Relaxed structures: Mo3Sn on amorphous ZrO2

The learned potential PET-MAD made the oxide and the electrode by melting and quenching. DFT then relaxed the atoms toward forces of 0.1 eV/Å.

A periodic stack of oxide and electrode (Mo50O84Sn16Zr42), relaxed in r2SCAN:
192
Lattice="10.5 0 0 0 10.5 0 0 0 26.8059" pbc="T T T"
Zr 1.654 2.436 0.019
Zr 1.877 7.945 0.127
Zr 9.499 0.017 0.32
Zr 7.161 3.222 0.508
Zr 9.546 5.528 0.462
O 0.24 9.026 0.514
O 2.904 4.045 0.649
O 3.185 1.304 0.911
O 5.74 10.101 0.855
O 0.819 6.408 0.968
O 0.464 3.838 1.187
O 3.408 6.572 1.159
O 0.563 1.242 1.445
O 8.464 1.622 1.394
O 2.868 9.174 1.415
O 6.005 7.452 1.494
O 5.673 4.606 1.566
O 5.986 2.089 1.805
O 8.388 4.306 1.854
O 8.38 9.561 1.92
Zr 1.978 5.142 2.116
O 8.977 6.796 2.1
Zr 6.81 0.287 2.418
Zr 2.246 0.441 2.506
Zr 4.224 7.999 2.513
Zr 7.102 5.973 2.584
Zr 9.899 2.698 2.659
Zr 5.232 3.312 3.266
O 3.351 4.307 3.419
Zr 9.302 8.381 3.377
O 3.719 1.687 3.522
O 5.619 9.342 3.532
O 0.369 4.443 3.642
O 2.648 6.915 3.588
O 0.461 9.713 3.672
O 1.232 1.877 3.786
O 5.285 6.752 3.81
O 3.129 9.616 3.94
O 6.804 4.426 4
O 6.181 1.382 4.239
O 9.032 1.668 4.227
O 7.837 7.088 4.229
O 8.107 9.561 4.641
O 0.095 7.256 4.748
Zr 4.475 0.345 4.954
Zr 2.607 2.983 5.12
Zr 3.863 5.925 5.133
Zr 6.442 8.155 5.147
Zr 1.783 8.426 5.089
Zr 0.172 0.784 5.3
O 4.708 3.938 5.382
Zr 0.141 5.359 5.445
Zr 7.559 0.792 5.824
O 2.137 4.945 5.764
O 3.404 7.678 6.036
O 3.465 1.52 6.126
O 8.783 4.967 6.07
O 5.924 9.983 6.117
O 0.796 2.618 6.18
Zr 6.785 4.574 6.158
O 5.756 6.46 6.217
O 1.397 9.995 6.179
O 7.082 2.613 6.508
O 9.328 0.61 6.802
Mo 0.241 2.872 8.115
Mo 9.293 4.905 8.161
Mo 5.191 6.903 8.304
Sn 4.507 4.116 8.357
Sn 0.672 7.225 8.429
Sn 7.926 7.924 8.362
Mo 7.448 2.661 8.582
Sn 2.016 0.483 8.9
Sn 6.295 0.044 8.958
Mo 9.21 0.781 8.959
Mo 6.756 5.249 9.496
Mo 2.417 3.105 9.663
Mo 3.53 8.632 9.716
Mo 0.733 4.907 10.02
Mo 3.363 6.136 10.203
Mo 0.019 9.376 10.226
Mo 5.731 2.581 10.438
Mo 8.897 3.561 10.446
Mo 9.015 6.565 10.56
Mo 6.106 7.379 10.78
Mo 0.402 1.777 10.935
Mo 8.052 9.209 10.998
Mo 7.749 1.262 11.341
Mo 4.953 10.26 11.27
Mo 1.423 7.236 11.358
Mo 2.058 9.954 11.639
Mo 3.352 1.948 11.738
Mo 4.594 4.686 11.916
Mo 7.253 4.747 12.136
Mo 1.562 3.945 12.212
Mo 4.107 7.884 12.516
Mo 9.983 5.47 12.663
Mo 10.042 8.19 12.77
Mo 9.796 0.166 12.957
Mo 9.428 2.775 13.137
Mo 6.638 9.778 13.248
Sn 5.917 2.413 13.303
Sn 7.411 7.107 13.479
Mo 3.989 0.114 13.585
Mo 1.446 1.523 13.749
Mo 2.371 6.1 13.659
Mo 1.863 8.81 13.998
Mo 5.135 5.422 14.289
Mo 3.373 3.346 14.355
Mo 7.998 1.038 14.701
Mo 8.108 4.435 14.665
Mo 0.631 4.185 14.793
Mo 4.649 7.93 14.966
Mo 10.187 6.778 15.203
Mo 10.316 9.725 15.345
Mo 7.742 8.936 15.583
Mo 10.28 1.812 15.706
Mo 2.597 0.211 15.753
Sn 5.503 0.261 16.006
Mo 2.72 5.362 16.002
Mo 7.653 6.479 16.286
Mo 1.871 7.794 16.272
Sn 5.865 3.379 16.368
Sn 2.164 2.802 17.002
Sn 9.54 4.52 17.159
Sn 5.008 6.178 17.337
Sn 8.709 0.516 17.624
Mo 1.052 0.256 17.654
Sn 9.839 8.09 17.734
Sn 3.783 9.166 17.791
Sn 6.765 8.646 18.222
O 1.524 0.578 19.764
O 2.438 7.624 20.354
O 1.151 4.129 20.52
O 10.434 6.478 20.642
O 4.067 5.148 20.673
O 6.618 6.849 20.702
O 4.512 9.885 20.747
Zr 2.502 9.475 20.814
O 6.674 0.895 20.921
O 7.66 4.234 20.892
Zr 1.136 2.143 20.966
O 9.642 2.528 20.977
Zr 2.274 5.769 21.145
Zr 9.599 4.784 21.296
Zr 6.159 8.653 21.328
Zr 5.877 5.226 21.459
Zr 7.771 2.273 21.712
O 3.086 1.951 21.772
O 8.193 8.877 21.899
O 0.713 9.588 21.866
Zr 4.929 0.94 22.035
Zr 9.995 7.899 22.03
O 5.745 2.963 22.194
O 4.705 7.592 22.495
O 8.879 6.261 22.743
O 1.348 6.929 22.835
O 2.539 4.584 22.939
O 3.011 9.789 22.944
O 6.08 9.986 23.018
O 0.935 1.692 23.087
O 10.39 4.186 23.061
O 8.607 1.156 23.329
O 6.096 5.327 23.449
Zr 2.77 2.704 23.734
O 7.92 3.512 23.68
Zr 7.99 9.747 23.819
Zr 1.133 10.204 23.879
O 4.624 1.612 24.013
O 9.951 9.025 23.96
Zr 3.884 8.125 24.191
Zr 5.908 3.327 24.275
Zr 1.198 5.527 24.253
Zr 9.703 2.729 24.389
O 7.235 7.864 24.444
Zr 7.811 5.964 24.521
O 4.04 3.89 25.044
O 1.218 3.517 25.119
O 2.109 8.931 25.179
O 2.571 1.251 25.303
O 9.97 5.91 25.277
O 2.653 6.43 25.404
O 4.898 9.499 25.359
O 10.406 1.08 25.583
O 5.071 7.052 25.684
O 6.24 1.96 25.913
O 6.399 4.595 25.887
O 7.957 9.864 25.936
Zr 4.568 0.775 26.128
O 8.916 3.598 26.143
Zr 4.405 5.305 26.511
Zr 6.528 8.326 26.48
O 7.865 6.586 26.591

A periodic stack of oxide and electrode (Mo50O84Sn16Zr42), relaxed in r2SCAN:
192
Lattice="10.5 0 0 0 10.5 0 0 0 26.7542" pbc="T T T"
Zr 6.221 8.38 0.241
Zr 7.72 1.605 0.276
Zr 3.712 -0.001 0.374
Zr 3.369 3.345 0.763
O 6.798 10.352 0.838
O 7.16 3.584 0.904
O 0.009 5.129 0.94
O 1.518 2.449 1.064
Zr 9.621 6.809 1.232
O 9.498 2.558 1.291
O 5.579 6.545 1.266
O 4.483 8.856 1.312
O 1.957 10.302 1.457
O 7.826 8.16 1.615
O 4.362 1.572 1.697
O 1.95 7.518 1.713
O 10.004 10.469 1.905
O 3.466 4.84 2.141
Zr 3.802 7.085 2.353
O 7.544 1.466 2.524
O 8.34 5.605 2.477
Zr 8.098 9.882 2.596
Zr 0.557 1.796 2.721
Zr 8.054 3.531 2.791
O 9.959 7.681 3.148
Zr 1.258 8.854 3.057
Zr 5.487 1.273 3.491
O 2.174 2.755 3.736
O 6.123 3.27 3.652
O 3.227 8.665 3.691
O 6.354 9.944 3.727
O 9.844 3.026 3.852
O 1.022 0.284 4.047
O 2.072 6.244 4.102
O 4.72 6.167 4.127
Zr 3.151 4.544 4.159
Zr 8.63 6.514 4.297
O 8.89 9.953 4.566
O 3.902 0.701 4.754
O 8.034 4.495 4.779
O 7.274 7.615 5.194
O 1.095 8.52 5.288
O 6.547 1.39 5.419
O 4.206 3.327 5.496
O 10.002 5.888 5.619
Zr 3.322 9.337 5.604
Zr 2.525 2 5.701
Zr 6.405 3.488 5.747
Zr 7.128 9.981 5.75
Zr 9.887 3.73 5.832
O 1.678 4.348 5.833
Zr 5.38 6.892 5.851
Zr 0.054 10.328 5.919
Zr 1.471 6.496 5.972
O 0.367 1.928 6.064
O 5.284 9.015 6.105
O 3.361 7.241 6.34
O 2.119 0.136 6.552
O 5.966 5.214 6.637
O 8.229 3.174 6.935
O 8.787 10.328 7.049
Sn 5.785 0.841 8.546
Mo 9.293 0.387 8.949
Sn 3.171 2.252 8.861
Mo 8.415 2.703 8.925
Sn 8.2 7.301 8.926
Sn 0.551 8.483 8.876
Sn 10.396 5.388 9.021
Sn 3.323 9.103 9.306
Mo 0.384 2.774 9.642
Sn 5.56 5.77 9.643
Mo 6.085 8.851 9.96
Mo 1.168 0.41 10.368
Mo 5.495 3.058 10.574
Mo 8.18 4.407 10.838
Mo 7.257 1.182 10.872
Mo 8.898 9.513 10.976
Mo 4.255 0.467 11.109
Sn 2.493 5.734 11.357
Mo 10.04 7.029 11.393
Mo 2.489 2.942 11.469
Mo 4.563 7.709 11.602
Mo 9.724 1.755 11.659
Mo 7.257 7.129 11.652
Mo 1.893 8.492 11.884
Mo 0.005 4.383 12.122
Mo 5.572 4.948 12.41
Mo 6.388 9.693 12.377
Mo 2.24 0.976 12.877
Mo 5.168 1.982 12.982
Mo 0.114 9.866 13.126
Mo 7.663 3.366 13.194
Mo 8.394 5.831 13.523
Mo 8.112 0.715 13.615
Mo 0.65 6.485 13.654
Sn 3.977 9.529 13.707
Mo 2.438 4.023 13.779
Mo 8.565 8.447 13.764
Mo 0.197 2.335 13.907
Mo 3.418 6.704 13.902
Mo 5.9 7.337 14.145
Mo 4.865 4.414 14.772
Mo 9.99 4.557 15.135
Mo 1.483 8.441 15.11
Mo 6.402 10.17 15.145
Mo 3.836 1.454 15.297
Mo 1.257 0.424 15.632
Mo 6.3 2.221 15.639
Mo 7.278 4.98 15.642
Mo 8.881 2.052 15.841
Mo 9.474 9.809 15.806
Mo 2.057 5.498 15.874
Mo 1.302 2.933 16.276
Mo 10.067 6.929 16.334
Mo 3.418 9.153 16.343
Sn 7.467 7.9 16.506
Mo 3.633 3.527 16.782
Sn 4.615 6.555 16.798
Sn 7.212 0.414 17.733
Sn 3.18 0.997 18.001
Sn 5.926 4.013 18.023
Mo 1.907 6.673 17.967
Sn 0.839 9.07 17.968
Sn 0.002 1.235 18.112
Mo 8.639 5.626 18.122
Mo 8.504 3.193 18.211
Mo 0.312 4.454 18.231
O 7.989 6.368 19.761
O 2.546 6.389 19.905
O 1.025 4.062 20.142
O 8.2 2.586 20.245
O 3.962 9.552 20.237
O 4.871 3.905 20.335
O 7.433 9.014 20.821
Zr 7.696 0.394 20.931
Zr 0.736 6.065 20.972
Zr 3.655 7.745 20.991
O 9.758 0.531 21.231
O 5.896 1.378 21.165
Zr 10.081 2.912 21.163
Zr 6.58 3.537 21.236
O 9.985 7.75 21.314
Zr 7.986 7.183 21.541
Zr 4.074 0.515 21.589
O 2.847 2.113 21.677
Zr 3.458 4.073 21.767
O 9.75 4.811 21.837
O 4.479 6.143 21.892
O 1.932 7.995 21.968
Zr 0.346 9.489 22.007
O 7.127 5.303 22.185
O 1.884 5.282 22.421
O 8.319 2.811 22.743
O 4.335 9.091 22.751
O 5.239 3.695 22.858
O 2.027 10.353 22.898
O 0.349 2.172 22.975
O 6.511 7.813 22.998
O 7.58 0.255 23.074
O 8.847 6.672 23.534
O 4.459 1.034 23.6
Zr 5.631 6.129 23.636
Zr 8.701 4.583 23.79
O 9.96 9.626 23.775
O 3 3.566 23.878
Zr 2.224 1.653 23.985
Zr 6.062 9.691 23.955
Zr 9.211 1.331 24.078
Zr 2.737 8.567 24.146
O 3.605 6.711 24.328
Zr 1.929 5.461 24.503
O 1.104 7.404 24.514
Zr 5.129 2.754 24.712
O 6.795 4.611 24.702
O 0.024 4.782 24.738
Zr 9.224 7.968 24.965
O 8.917 2.969 25.343
O 7.472 8.91 25.26
O 0.72 1.545 25.378
O 6.551 1.561 25.352
O 5.856 6.878 25.53
O 4.834 9.491 25.576
O 2.221 9.857 25.663
O 3.541 1.806 25.88
O 9.079 0.448 26.013
O 2.121 4.367 26.227
O 4.853 4.08 26.302
O 8.396 6.426 26.341
Zr 0.155 3.547 26.534
Zr 6.541 5.297 26.725
O 10.257 8.416 26.709
Zr 0.444 10.344 26.721

A periodic stack of oxide and electrode (Mo50O84Sn16Zr42), relaxed in r2SCAN:
192
Lattice="10.5 0 0 0 10.5 0 0 0 26.3473" pbc="T T T"
O 8.779 4.549 0.081
Zr 3.736 8.538 0.075
O 0.341 0.815 0.19
Zr 7.595 2.768 0.217
Zr 1.822 5.655 0.159
O 8.101 0.758 0.648
Zr 1.781 2.233 0.559
O 4.549 6.605 0.552
O 5.695 1.931 0.689
O 6.278 4.492 0.755
O 6.574 8.53 0.812
O 2.206 7.383 1.247
O 7.995 6.594 1.377
Zr 4.559 3.804 1.525
O 2.274 4.075 1.48
O 9.191 9.104 1.603
O 3.067 1.152 1.702
O 0.354 5.787 1.936
Zr 9.655 0.733 2.02
Zr 5.01 0.441 2.053
O 8.524 2.911 2.133
O 4.095 9.037 2.084
Zr 8.938 4.996 2.199
O 0.725 2.109 2.432
Zr 0.533 7.95 2.506
Zr 7.504 8.179 2.672
O 0.761 9.97 2.823
O 5.068 2.502 2.947
O 3.81 5.14 2.966
O 5.951 6.904 3.046
Zr 3.896 7.159 2.958
O 6.623 10.141 3.065
Zr 2.049 0.904 3.592
Zr 1.556 4.372 3.565
O 9.442 7.415 3.704
O 8.875 0.956 3.874
O 10.08 4.172 3.887
O 7.553 4.818 3.858
O 1.932 7.588 3.896
O 3.973 0.364 4.159
O 2.631 2.797 4.185
Zr 8.485 2.917 4.439
O 7.268 8.31 4.766
O 6.683 2.017 5.036
Zr 4.671 2.852 4.963
Zr 6.229 6.136 4.972
O 4.29 7.15 4.972
Zr 7.177 10.468 5.029
O 1.969 5.193 5.288
O 1.567 0.457 5.558
O 5.24 4.587 5.609
Zr 9.053 7.751 5.77
Zr 2.401 7.004 5.942
O 8.99 9.856 5.999
O 9.525 2.321 6.106
Zr 3.831 10.482 6.21
O 7.829 6.271 6.3
O 5.746 10.089 6.309
O 0.434 7.583 6.444
Zr 10.402 0.678 6.642
O 4.038 1.912 6.557
O 2.946 8.784 6.871
Sn 7.035 3.431 8.124
Sn 10.241 4.533 8.331
Mo 7.796 6.101 8.436
Sn 5.003 6.833 8.403
Mo 0.253 7.414 8.571
Sn 8.344 8.998 8.796
Mo 2.227 5.818 8.948
Mo 2.483 8.675 8.86
Sn 3.003 0.955 9.261
Mo 0.405 10.34 9.477
Mo 8.358 1.165 9.74
Mo 5.908 1.935 10.149
Sn 3.436 3.653 10.207
Mo 0.536 2.535 10.257
Mo 8.599 3.734 10.499
Mo 6.218 5.08 10.461
Mo 9.095 6.44 10.637
Mo 6.677 7.722 10.665
Mo 4.392 9.24 10.658
Mo 3.777 6.481 10.878
Mo 0.939 5.138 11.019
Mo 1.546 7.82 11.126
Mo 9.653 9.02 11.314
Mo 6.969 10.212 11.534
Mo 1.75 0.148 11.804
Mo 9.643 1.131 11.984
Mo 7.029 2.558 12.228
Sn 4.479 1.077 12.475
Mo 1.919 2.687 12.641
Mo 4.815 4.097 12.593
Mo 7.449 5.519 12.803
Mo 5.455 7.161 12.833
Mo 3.419 8.83 12.857
Mo 9.47 3.638 12.963
Sn 10.17 6.578 13.236
Mo 7.961 8.506 13.2
Mo 2.717 5.907 13.385
Mo 0.628 9.231 13.696
Mo 8.172 1.102 14.429
Mo 0.279 1.299 14.365
Mo 3.647 3.244 14.619
Mo 6.965 3.729 14.632
Mo 0.964 4.402 14.565
Mo 2.975 0.377 14.711
Mo 5.202 5.703 14.89
Mo 5.888 8.879 14.882
Mo 3.268 7.709 15.187
Mo 8.958 9.402 15.375
Sn 5.601 1.267 15.486
Mo 7.924 6.859 15.457
Mo 0.719 7.382 15.656
Mo 9.409 3.289 15.753
Mo 2.553 5.321 16.335
Mo 1.422 9.803 16.306
Sn 1.812 2.369 16.62
Mo 7.385 4.915 16.838
Sn 4.827 3.881 17.131
Sn 4.187 9.699 17.139
Mo 7.524 2.424 17.154
Mo 5.214 6.915 17.165
Mo 7.08 9.001 17.222
Sn 9.789 0.882 17.279
Sn 10.172 5.403 17.42
Sn 9.79 8.31 17.869
Sn 2.444 7.613 18.117
Mo 7.306 6.906 18.468
O 7.196 10.016 19.237
O 7.426 2.664 19.253
O 5.369 6.57 19.392
Zr 4.532 4.715 20.195
O 2.602 4.953 20.232
Zr 6.479 1.149 20.292
O 0.646 7.122 20.333
O 4.794 0.02 20.427
O 7.517 7.607 20.393
Zr 5.501 8.527 20.427
O 4.702 2.694 20.485
O 0.074 9.929 20.522
O 10.487 3.211 20.6
Zr 8.677 9.36 20.683
Zr 8.478 3.543 20.799
O 9.162 5.435 20.957
O 2.283 0.22 21.122
Zr 0.815 5.281 21.112
O 8.717 1.184 21.198
Zr 1.669 8.628 21.178
O 6.651 4.779 21.306
Zr 0.507 1.328 21.364
O 3.667 8.127 21.444
Zr 3.814 1.314 21.833
O 6.823 9.797 21.754
O 6.563 2.049 22.115
O 2.111 2.431 22.209
Zr 7.761 6.472 22.165
O 4.292 5.044 22.285
O 5.861 7.458 22.331
O 9.045 8.191 22.345
O 1.673 6.825 22.612
O 8.397 3.597 22.912
Zr 5.98 3.905 23.126
O 0.724 4.427 23.082
Zr 3.716 6.767 23.11
O 1.051 9.217 23.053
O 10.303 1.088 23.249
O 4.639 0.211 23.442
Zr 8.218 1.538 23.402
O 4.26 2.789 23.463
Zr 6.025 9.151 23.603
O 9.056 6.076 23.656
Zr 10.463 7.588 23.843
Zr 2.374 3.561 23.963
O 6.384 5.435 24.316
O 7.352 0.005 24.456
O 4.494 8.012 24.513
Zr 9.715 4.378 24.602
O 6.506 2.548 24.682
O 2.928 5.501 24.69
Zr 0.939 10.466 24.739
O 7.226 7.939 24.822
O 2.373 1.462 24.89
O 9.015 2.444 25.069
O 9.848 9.066 25.091
Zr 4.712 1.548 25.177
O 0.318 6.282 25.402
O 2.078 9.035 25.506
O 1.012 3.738 25.582
O 3.677 3.151 26.046
Zr 8.102 9.397 26.094
Zr 6.475 6.439 26.239
O 4.701 10.309 26.246

A periodic stack of oxide and electrode (Mo50O84Sn16Zr42), relaxed in r2SCAN:
192
Lattice="10.5 0 0 0 10.5 0 0 0 26.8466" pbc="T T T"
Zr 3.859 6.889 0.329
O 2.677 0.052 0.423
Zr 7.014 5.223 0.436
Zr 8.883 8.593 0.388
Zr 9.95 3.632 0.561
O 4.984 8.642 0.585
O 1.2 2.333 0.705
O 8.637 1.809 0.751
O 2.137 7.785 0.974
O 0.103 10.031 1.123
Zr 6.561 1.828 1.178
O 0.783 4.866 1.203
O 7.416 7.337 1.196
O 5.223 5.772 1.316
O 3.225 3.65 1.629
O 9.993 7.432 1.575
O 6.352 3.704 1.831
O 8.538 4.934 1.935
O 8.031 9.75 1.888
O 5.337 0.467 2.039
Zr 2.113 9.468 2.168
Zr 1.242 6.376 2.429
Zr 6.104 8.955 2.357
Zr 9.532 0.772 2.498
O 9.996 2.824 2.67
O 3.409 6.487 2.726
Zr 1.692 2.813 2.879
Zr 4.426 4.593 2.959
O 1.244 0.679 3.122
Zr 8.578 6.882 3.064
O 7.567 1.668 3.164
O 4.018 9.173 3.227
Zr 7.876 3.721 3.509
O 1.914 4.665 3.643
O 3.742 2.454 3.715
O 6.579 7.49 3.654
O 1.562 8.28 3.668
O 10.395 6.297 3.896
Zr 4.517 0.667 4.229
O 5.979 3.993 4.208
O 6.409 10.007 4.304
O 9.525 0.49 4.521
O 8.897 8.25 4.54
O 8.103 5.464 4.589
Zr 3.527 7.422 4.657
O 1.25 2.579 5
O 4.035 5.31 4.952
Zr 7.61 1.007 5.247
O 2.951 0.09 5.269
Zr 1.016 0.517 5.344
O 8.295 2.986 5.477
Zr 7.023 8.263 5.633
O 5.644 1.711 5.657
Zr 1.854 4.545 5.713
Zr 10.456 7.402 5.731
O 1.989 6.727 5.779
O 5.046 7.955 5.822
Zr 5.085 3.738 6.06
O 10.486 5.157 6.387
O 0.528 9.243 6.431
Zr 8.44 4.885 6.502
O 7.573 9.99 6.589
O 8.548 7.044 6.764
O 3.237 3.713 6.851
O 6.513 4.596 7.074
Sn 0.699 1.587 8.179
Mo 0.64 9.282 8.649
Sn 8.412 10.495 8.575
Sn 3.36 9.886 8.684
Mo 9.008 7.728 9.141
Sn 1.396 6.599 9.201
Sn 6.286 7 9.304
Sn 9.072 4.971 9.64
Sn 4.516 2.333 9.73
Mo 1.296 3.672 9.951
Mo 9.632 2.42 10.421
Mo 1.908 1.088 10.703
Mo 7.129 1.154 10.719
Mo 10.021 10.273 10.874
Mo 4.803 10.299 11.02
Mo 2.236 8.912 11.135
Mo 7.554 9.042 11.07
Mo 10.299 7.631 11.373
Mo 5.05 7.733 11.566
Mo 2.666 6.384 11.763
Mo 7.906 6.36 11.784
Mo 0.254 4.949 12.021
Sn 3.075 3.599 12.133
Mo 5.508 5.084 12.084
Mo 8.221 3.675 12.255
Mo 0.515 2.207 12.639
Mo 5.773 2.367 12.662
Mo 3.316 0.86 12.924
Mo 8.56 0.954 12.919
Mo 0.879 10.053 13.156
Mo 6.163 10.169 13.215
Mo 8.971 8.815 13.427
Mo 3.718 8.814 13.493
Mo 1.311 7.447 13.727
Mo 6.584 7.549 13.728
Mo 4.085 6.085 14.05
Mo 9.355 6.15 13.966
Mo 1.606 4.761 14.331
Mo 6.87 4.832 14.329
Mo 4.418 3.461 14.645
Mo 9.643 3.462 14.562
Mo 7.205 2.166 14.835
Mo 1.978 2.066 14.903
Mo 10.021 0.764 15.231
Mo 4.752 0.791 15.288
Mo 2.298 9.902 15.538
Mo 7.6 9.992 15.618
Mo 5.115 8.607 15.702
Mo 10.349 8.557 15.778
Mo 2.74 7.327 15.976
Mo 8.031 7.269 15.958
Mo 0.406 5.954 16.247
Mo 5.566 6.071 16.238
Mo 8.451 4.677 16.484
Sn 3.07 4.744 16.99
Sn 0.426 3.287 17.232
Sn 5.934 3.447 17.185
Mo 0.802 0.525 17.408
Mo 5.944 0.603 17.403
Sn 8.45 1.865 17.465
Sn 3.315 1.703 17.665
Mo 9.161 9.62 17.787
Mo 3.933 9.349 17.88
Sn 6.587 8.382 18.096
Sn 1.336 8.236 18.209
Sn 9.289 6.799 18.535
O 10.291 0.254 19.351
O 0.576 3.926 20.019
O 4.15 8.725 20.104
O 7.865 4.65 20.306
O 4.289 5.074 20.489
Zr 3.427 0.24 20.607
O 3.116 2.184 20.562
O 1.986 6.385 20.623
Zr 2.457 4.042 20.669
O 6.028 6.982 20.926
O 8.399 2.141 21.107
O 7.726 10.261 21.059
Zr 9.716 0.461 21.186
Zr 9.488 3.881 21.177
Zr 3.822 6.994 21.242
Zr 6.215 8.988 21.165
Zr 6.24 5.029 21.276
O 5.238 0.354 21.53
Zr 0.543 7.299 21.836
O 9.878 5.769 21.992
O 10.059 9.098 22.02
O 2.382 9.839 22.012
O 0.375 1.928 22.066
Zr 6.883 1.421 22.221
O 5.982 3.29 22.263
O 2.203 4.131 22.649
O 4.729 8.323 22.686
O 2.322 7.161 22.97
O 7.255 8.451 22.983
O 4.721 5.736 23.056
O 9.346 3.694 23.34
O 8.521 0.543 23.442
O 7.238 5.523 23.358
Zr 0.777 2.926 23.764
Zr 2.952 9.076 23.81
O 10.267 7.374 23.876
Zr 9.002 9.007 23.915
Zr 5.983 7.162 24.027
O 6.543 1.908 24.172
Zr 9.377 5.575 24.235
Zr 5.963 3.903 24.339
Zr 2.897 5.514 24.261
O 0.854 4.859 24.632
O 4.038 3.765 24.715
O 4.339 10.172 24.684
O 1.344 9.715 24.82
O 2.038 1.968 25.086
O 3.868 7.386 25.076
Zr 8.121 1.421 25.373
O 8.083 7.793 25.359
O 10.053 2.253 25.5
O 5.956 5.754 25.594
O 9.33 10.11 25.73
O 7.043 3.32 26.142
Zr 0.849 0.547 26.21
O 8.961 5.073 26.166
O 2.931 5.271 26.315
O 6.707 0.382 26.462
Zr 3.038 3.149 26.542
Zr 4.615 0.005 26.554
O 4.678 2.048 26.838
